Relaxed surfaces of BiInSe3 (R3m)

Miller indices refer to the conventional cell with roughly a = 4.1 Å, c = 29.9 Å. A slab's termination, or an adsorbate's site, needn't be the most stable one. Unless it was free, the lattice is the bulk crystal's, which may come from another functional.

A (0001) slab (2 Bi, 2 In and 6 Se atoms), relaxed in r2SCAN+rVV10 with the first 4 atoms held:
10
Lattice="4.0463 0 0 -2.0232 3.5042 0 0 0 30.7094" pbc="T T F"
Bi 0 0 12.311
Se 2.023 1.168 13.898
Se 0 2.336 16.811
In 0 0 18.118
Se 0 0 7.252
In 2.023 1.168 8.54
Se 0 2.336 10.322
Se 2.023 1.168 19.887
Bi 0 2.336 21.885
Se 0 0 23.472

A (11-20) slab (6 Bi, 6 In and 18 Se atoms), relaxed in r2SCAN+rVV10 with the first 10 atoms held:
30
Lattice="7.0084 0 0 2.3361 9.5811 0 0 0 24.5758" pbc="T T F"
Bi 7.008 0.063 11.276
Se 4.672 1.651 11.276
Se 2.336 4.564 11.276
In 7.008 5.871 11.276
Se 4.672 7.635 11.276
Bi 3.504 0.063 13.299
Se 1.168 1.651 13.299
Se 5.84 4.564 13.299
In 3.504 5.871 13.299
Se 8.176 7.635 13.299
Se 2.105 4.702 6.886
Se 4.701 1.399 7.098
Bi 9.217 9.533 7.213
Se 4.908 7.321 7.278
In 6.994 5.821 7.661
Se 1.188 1.499 9.026
In 3.486 5.576 8.97
Se 8.41 7.691 9.15
Bi 5.848 9.512 9.112
Se 5.824 4.318 9.44
Se 2.32 4.318 15.136
Se 4.906 7.691 15.426
Se 4.692 1.499 15.55
Bi 2.344 9.512 15.464
In 6.99 5.576 15.606
In 3.49 5.821 16.914
Se 8.412 7.321 17.298
Bi 5.713 9.533 17.363
Se 1.196 1.399 17.477
Se 5.61 4.702 17.69

A (0 1 -1 11) slab (6 Bi, 6 In and 18 Se atoms), relaxed in r2SCAN+rVV10 with the first 12 atoms held:
30
Lattice="4.0463 0 0 2.0232 16.0277 0 0 0 27.4865" pbc="T T F"
Se 4.046 8.565 11.42
In 2.023 10.282 11.769
Se 4.046 3.078 11.877
Se 4.046 12.273 12.485
Bi 2.023 14.411 13.398
Se 2.023 5.755 13.514
In 4.046 7.473 13.864
Se 2.023 0.269 13.972
Se 2.023 9.464 14.58
Bi 4.046 11.602 15.492
Se 4.046 2.946 15.609
Se 2.023 13.487 16.067
Se 4.045 14.282 7.219
In 2.025 15.953 7.97
Se 2.028 1.787 8.242
Bi 4.053 4.247 9.32
Se 2.024 11.331 9.288
In 4.047 13.027 9.594
Se 2.031 5.972 9.791
Se 2.022 14.997 10.484
Bi 2.026 1.217 11.241
In 2.034 4.613 16.038
Se 4.202 6.645 16.872
Bi 2.128 8.888 17.685
In 3.573 1.609 17.821
Se 4.173 10.774 18.2
Se 1.551 0.141 18.284
Se 2.222 3.917 18.747
Bi 4.082 5.894 19.519
Se 2.217 7.868 20.216

A (01-18) slab (6 Bi, 6 In and 18 Se atoms), relaxed in r2SCAN+rVV10 with the first 10 atoms held:
30
Lattice="4.0463 0 0 0 13.3835 0 0 0 28.3142" pbc="T T F"
Se 0 12.092 12.247
In 2.023 0.46 12.324
Se 0 2.538 12.719
Bi 2.023 4.792 13.286
Se 0 6.744 13.558
Se 2.023 9.645 14.756
In 0 11.396 14.832
Se 2.023 0.091 15.228
Bi 0 2.345 15.795
Se 2.023 4.298 16.067
Se 0 3.653 7.171
Se 0 7.297 7.623
In 2.023 5.417 7.66
Bi 2.023 9.923 8.187
Se 0 11.698 8.39
Se 2.023 1.096 9.703
In 0 2.82 9.725
Se 2.023 4.897 10.295
Bi 0 7.253 10.668
Se 2.023 9.211 10.888
Se 0 7.081 16.978
In 2.023 8.798 17.348
Se 0 10.94 17.858
Bi 2.023 13.314 18.36
Se 0 1.869 18.607
In 0 6.078 19.383
Se 2.023 8.475 20.036
Se 2.023 4.703 20.104
Bi 0 10.567 20.57
Se 2.023 12.599 21.002
